Relaxed structures: amorphous Al94Si6 oxide

A learned potential made each cell by melting and quenching, and DFT then relaxed it at 0 K.

A cell of the glass, with its volume free (Al38O61Si2), relaxed in r2SCAN+rVV10:
101
Lattice="10.3242 0 0 0 10.3242 0 0 0 10.3242" pbc="T T T"
Al 7.879 0.998 0.117
Al 6.418 6.629 0.602
O 9.449 9.178 0.625
O 9.531 1.63 0.833
Al 2.133 6.874 0.841
Al 0.289 0.216 0.891
Al 2.564 3.996 0.894
O 0.33 6.465 0.919
O 4.188 3.119 0.999
O 6.075 8.413 1.036
O 8.901 4.196 1.275
O 8.055 7.015 1.428
Al 4.404 8.93 1.542
O 7.429 0.292 1.714
O 5.297 5.861 1.707
Al 9.29 5.845 1.843
O 3.086 7.894 1.819
Al 7.818 8.811 1.771
Al 9.868 2.891 2.019
O 1.229 3.474 2.023
O 2.667 5.425 2.284
O 0.77 0.064 2.541
Al 4.616 2.745 2.695
Si 4.26 5.703 2.903
O 4.802 9.95 2.924
Al 6.575 0.292 3.3
O 10.077 5.291 3.332
O 3.332 1.775 3.394
Al 1.426 4.714 3.372
O 5.953 2.011 3.463
O 10.268 7.986 3.494
O 4.4 4.23 3.587
O 7.539 9.005 3.557
O 9.405 2.601 3.708
Si 0.715 9.363 3.774
O 4.185 6.803 4.045
Al 3.534 0.122 4.19
O 2.291 9.046 4.232
O 8.033 6.415 4.467
Al 9.886 6.571 4.631
O 7.486 0.9 4.783
Al 9.177 1.189 4.856
Al 2.945 2.561 4.928
O 1.729 3.795 4.851
O 1.515 6.285 4.934
Al 2.854 7.459 4.945
O 0.059 10.254 5.044
Al 8.902 3.751 5.056
Al 7.862 8.226 5.148
O 7.154 3.912 5.217
Al 6.326 2.265 5.297
O 2.359 1.021 5.459
O 4.683 10.23 5.551
Al 6.812 5.803 5.661
O 6.331 7.667 5.791
O 4.471 2.71 5.901
O 9.847 4.98 5.917
O 9.501 7.658 5.946
O 9.238 2.367 6.182
Al 1.363 4.994 6.201
Al 4.989 8.605 6.347
O 3.438 7.872 6.496
O 5.337 5.48 6.603
Al 1.384 0.345 6.739
O 8.122 9.477 6.796
O 6.291 1.56 7.042
Al 4.483 4.073 7.049
Al 4.592 0.807 7.248
O 2.779 4.395 7.187
O 7.658 5.746 7.28
Al 9.519 8.579 7.389
O 0.992 1.877 7.702
O 0.643 9.433 7.733
O 2.881 0.159 7.828
Al 7.28 0.292 7.826
Al 9.336 5.622 7.752
O 5.43 9.556 7.785
Al 9.63 2.378 7.899
O 0.808 5.583 7.862
Al 6.204 5.714 8.323
O 8.629 1.217 8.697
O 9.176 3.941 8.667
O 5.159 4.237 8.689
O 9.32 7.308 8.66
O 4.155 1.888 8.77
Al 2.066 4.801 8.757
Al 2.312 1.701 8.949
O 5.746 7.181 9.221
Al 2.432 9.414 9.228
Al 5.629 8.93 9.472
O 6.957 10.09 9.531
O 1.954 3.28 9.682
Al 5.174 2.898 9.814
O 7.123 5.327 9.903
O 1.576 8.038 9.866
O 1.645 0.478 10.112
Al 8.056 3.908 10.071
Al 10.158 7.766 10.119
O 4.031 9.392 10.132
O 2.739 5.527 10.177
O 6.881 2.558 10.274

A cell of the glass, with its volume free (Al38O61Si2), relaxed in r2SCAN+rVV10:
101
Lattice="10.2104 0 0 0 10.2104 0 0 0 10.2104" pbc="T T T"
Al 4.335 5.559 0.014
Al 10.18 6.782 0.122
O 6.172 3.151 0.191
O 2.562 9.421 0.237
Si 9.708 3.787 0.316
O 8.376 7.461 0.419
Al 0.828 9.437 0.581
O 10.1 5.245 0.949
O 3.956 7.175 0.88
O 5.178 0.582 1.064
Al 3.521 0.111 1.37
O 8.902 2.914 1.356
O 0.701 7.822 1.369
O 2.714 1.611 1.519
Al 3.067 3.354 1.596
Al 6.33 4.417 1.596
O 4.522 4.807 1.723
O 0.438 0.211 1.969
Al 7.724 7.498 2.044
O 6.24 8.496 2.233
O 1.355 3.404 2.341
Al 6.21 0.07 2.423
Al 4.607 7.779 2.405
O 7.362 5.791 2.517
O 7.798 0.721 2.695
Al 1.277 1.629 2.718
O 3.629 9.213 2.784
Al 8.333 2.477 2.908
O 6.595 3.125 2.883
Al 0.997 7.182 2.948
O 8.888 8.384 3.012
O 2.074 5.777 3.097
Al 9.334 10.149 3.189
O 3.779 3.312 3.348
Al 0.646 4.572 3.473
Al 3.684 5.131 3.462
O 4.807 6.554 3.631
O 9.907 1.715 3.726
O 5.176 0.726 3.756
O 9.93 6.177 3.832
Al 5.243 2.494 3.86
O 9.074 3.929 3.903
O 2.262 1.074 4.155
Al 8.146 5.52 4.162
O 1.06 8.385 4.188
Al 3.675 10.146 4.47
Al 9.491 7.932 4.785
O 9.182 9.773 4.971
O 1.329 3.776 5.058
O 6.719 4.853 5.062
Al 5.339 5.909 5.209
O 7.937 7.103 5.211
Al 9.687 2.778 5.34
O 3.768 5.09 5.312
O 7.943 1.865 5.415
O 3.503 8.736 5.529
Al 2.103 2.079 5.644
O 5.437 2.721 5.55
Al 1.741 8.399 5.829
Si 8.123 0.325 5.941
O 6.807 9.636 6.023
Al 7.019 3.405 6.123
O 3.546 1.141 6.264
Al 2.266 4.874 6.345
O 0.543 1.806 6.434
O 5.488 7.111 6.436
O 0.067 7.711 6.386
O 8.757 3.855 6.45
Al 7.019 7.951 6.502
O 2.363 6.794 6.657
Al 4.633 2.437 7.112
O 1.642 9.623 7.106
Al 3.958 7.524 7.168
O 2.983 3.436 7.271
O 8.874 0.354 7.403
O 0.756 5.029 7.375
O 6.185 3.224 7.722
Al 0.778 6.797 7.714
Al 0.484 0.553 7.813
Al 9.163 4.871 7.797
Al 3.192 0.232 7.86
O 7.363 5.529 7.887
O 7.484 8.246 8.207
O 3.876 8.867 8.308
O 1.957 1.29 8.63
O 4.568 1.367 8.579
O 3.96 6.423 8.706
O 9.457 6.447 8.701
Al 2.22 3.02 8.928
Al 8.299 9.717 8.886
Al 6.822 4.181 9.05
Al 7.632 6.752 9.152
O 8.61 3.984 9.288
O 1.454 7.278 9.285
O 10.034 9.764 9.381
Al 3.123 7.872 9.638
O 7.254 0.531 9.691
O 0.7 3.168 9.704
Al 5.845 1.462 9.851
O 3.239 3.964 10.078
O 6.273 5.594 10.171

A cell of the glass, with its volume free (Al38O61Si2), relaxed in r2SCAN+rVV10:
101
Lattice="10.1902 0 0 0 10.1902 0 0 0 10.1902" pbc="T T T"
O 3.547 6.375 0.16
O 6.181 8.617 0.197
Al 0.075 0.376 0.261
O 5.8 5.793 0.359
Al 4.296 4.72 0.576
Al 9.237 7.506 0.646
Al 2.192 7.717 0.689
O 8.869 9.277 0.725
O 3.967 1.135 0.758
O 1.418 9.473 0.861
Al 5.081 7.383 0.999
O 7.298 3.672 1.119
O 2.75 3.92 1.094
Al 8.405 2.224 1.17
Al 1.199 3.135 1.245
O 8.409 6.067 1.201
O 6.981 0.988 1.309
O 9.707 3.615 1.459
Al 2.929 10.183 1.458
O 3.742 8.596 1.586
O 9.678 1.13 2.008
O 4.85 4.27 2.283
Al 8.951 4.916 2.362
O 1.953 7.057 2.372
O 9.659 7.827 2.502
Al 9.243 9.606 2.597
Al 6.446 3.691 2.686
O 5.04 6.906 2.728
O 2.338 0.839 2.833
Al 3.282 3.487 2.804
Al 6.432 0.643 2.941
O 1.504 3.056 3.028
Si 0.656 7.014 3.271
O 0.108 5.445 3.414
O 4.994 9.972 3.43
O 7.614 4.811 3.506
Al 4.162 8.332 3.474
O 6.667 2.243 3.588
O 7.74 9.765 3.587
Al 0.807 1.449 3.676
O 2.913 4.869 3.904
Al 4.452 5.725 3.949
O 0.168 9.991 3.917
O 3.989 2.363 3.956
Al 3.525 0.604 4.201
Al 1.142 4.269 4.379
O 2.876 9.092 4.39
O 10.087 2.767 4.718
O 0.741 7.526 4.805
O 5.464 4.544 4.898
O 4.558 7.177 5.044
Al 7.164 5.025 5.183
Al 1.225 9.312 5.188
Al 7.954 9.826 5.339
O 1.854 0.934 5.371
Al 4.684 2.983 5.444
O 4.469 1.021 5.941
O 1.362 5.134 5.897
Al 8.908 2.586 6.018
O 7.616 1.283 6.076
O 6.414 9.282 6.1
O 7.137 6.467 6.208
Al 5.764 7.63 6.207
O 9.424 9.517 6.204
O 8.268 4.209 6.269
O 3.114 3.195 6.426
Al 1.049 6.887 6.466
Al 2.858 1.497 6.65
O 1.7 8.63 6.794
Al 6.028 0.818 6.886
O 5.651 2.911 6.973
Al 2.43 4.609 7.243
O 9.736 1.941 7.44
O 9.821 6.407 7.406
Al 8.242 5.58 7.602
Al 9.224 0.151 7.74
O 4.206 5.153 7.753
O 2.11 6.32 7.895
O 5.273 7.6 7.925
Si 5.373 4.039 8.111
O 2.947 0.849 8.254
Al 1.973 9.46 8.323
O 1.29 4.057 8.519
O 6.792 4.681 8.45
O 7.776 9.502 8.459
Al 3.69 6.882 8.569
O 5.8 0.824 8.69
Al 0.487 5.689 8.831
Al 6.769 8.047 8.828
O 0.357 9.919 8.783
Al 10.076 2.901 8.907
O 9.15 4.535 9.097
O 7.933 6.787 9.083
O 2.935 8.382 9.246
Al 4.303 1.51 9.361
O 4.683 3.339 9.447
O 8.707 1.503 9.739
Al 7.16 0.122 9.972
O 0.932 2.004 10.134
Al 7.455 5.195 10.123
O 0.6 6.893 10.166

A cell of the glass, with its volume free (Al38O61Si2), relaxed in r2SCAN+rVV10:
101
Lattice="10.1877 0 0 0 10.1877 0 0 0 10.1877" pbc="T T T"
Al 2.667 5.522 0.012
O 5.476 2.812 0.056
O 0.647 3.42 0.128
O 3.022 1.638 0.365
O 0.181 7.988 0.387
Al 6.622 9.396 0.381
Al 3.535 10.152 0.722
Al 9.34 4.083 0.835
Al 1.537 2.256 1.059
Al 5.384 4.24 1.116
O 6.284 5.695 1.077
Al 5.204 7.128 1.057
O 8.37 9.666 1.072
O 5.232 0.096 1.21
O 7.366 1.72 1.219
O 3.683 4.571 1.196
O 0.506 0.84 1.421
O 9.076 5.678 1.568
Al 8.938 1.225 1.813
Al 5.705 1.745 1.798
O 1.595 5.791 1.77
Al 0.267 6.985 1.882
O 6.713 8.043 1.912
O 2.759 9.661 2.21
O 9.212 3.004 2.331
Al 7.519 6.371 2.254
O 2.049 2.939 2.645
O 5.618 3.373 2.583
Al 2.63 4.651 2.568
O 4.236 7.16 2.662
Al 0.987 9.887 2.726
Al 7.942 9.052 2.786
O 1.107 8.142 3.059
O 8.818 7.506 3.155
O 9.193 0.181 3.33
O 4.911 1.377 3.441
Al 3.029 8.281 3.418
O 6.61 5.888 3.691
O 3.721 4.726 3.92
Al 4.858 6.115 4.015
O 6.945 9.901 4.029
Al 8.96 3.343 4.066
O 1.389 0.559 4.239
Al 4.681 3.147 4.193
Al 1.77 2.291 4.27
Si 5.459 0.261 4.488
O 4.421 9.211 4.591
O 0.433 3.286 4.757
Al 9.306 7.215 4.846
O 8.667 4.855 4.905
O 7.978 2.187 4.971
O 2.878 7.454 5.035
Al 8.439 0.45 5.227
O 3.204 2.404 5.263
O 5.83 3.909 5.272
O 0.513 6.319 5.259
Al 6.94 5.575 5.538
O 9.6 8.892 5.488
O 5.317 6.595 5.658
Al 0.821 9.97 5.74
O 5.603 1.168 5.828
Al 0.183 4.667 5.873
O 7.967 7.069 6.014
Al 4.362 8.047 6.061
Al 6.796 2.845 6.234
O 9.895 0.965 6.402
Al 1.929 6.69 6.409
O 7.518 9.953 6.601
O 1.781 4.935 6.73
O 2.324 10.079 6.672
Al 2.99 1.595 6.856
Al 8.317 8.491 7.003
O 7.261 4.558 7.107
O 5.183 8.998 7.356
Al 6.032 0.452 7.532
O 9.778 3.975 7.53
O 3.287 7.498 7.478
O 0.9 7.762 7.538
O 6.957 2.119 7.766
O 1.613 2.342 7.78
O 4.299 1.558 7.989
Al 0.143 1.359 8.085
Al 2.078 9.013 8.149
Al 1.425 4.139 8.307
Si 8.407 4.592 8.256
O 8.869 8.534 8.629
O 8.749 6.045 8.755
Al 4.454 8.018 8.78
O 0.866 10.095 8.876
O 3.081 4.097 9.048
Al 10.132 7.083 8.977
O 6.602 0.307 9.234
O 1.176 5.75 9.247
Al 3.955 2.605 9.338
O 9.101 1.234 9.382
O 3.306 9.259 9.427
Al 7.384 1.927 9.493
O 8.139 3.715 9.665
O 5.864 8.027 9.822
Al 9.603 9.605 9.841
O 3.857 6.793 10.071
